Relaxed crystal structures

Mg3Al (Pm-3m), relaxed in r2SCAN:
{"group": "Pm-3m", "cell": {"a": 4.355}, "sites": [["Mg", "3c", 0, 0.5, 0.5], ["Al", "1a", 0, 0, 0]]}

Mg3Al5 (P-3m1), no spin, relaxed in r2SCAN:
{"group": "P-3m1", "cell": {"a": 5.921, "c": 14.381}, "sites": [["Al", "1a", 0, 0, 0], ["Mg", "3e", 0.5, 0, 0], ["Al", "2d", "1/3", "2/3", 0.1854], ["Mg", "6i", 0.834, 0.166, 0.177], ["Al", "2d", "1/3", "2/3", 0.6528], ["Al", "6i", 0.1666, 0.8334, 0.3448], ["Al", "1b", 0, 0, 0.5], ["Al", "3f", 0.5, 0, 0.5]]}
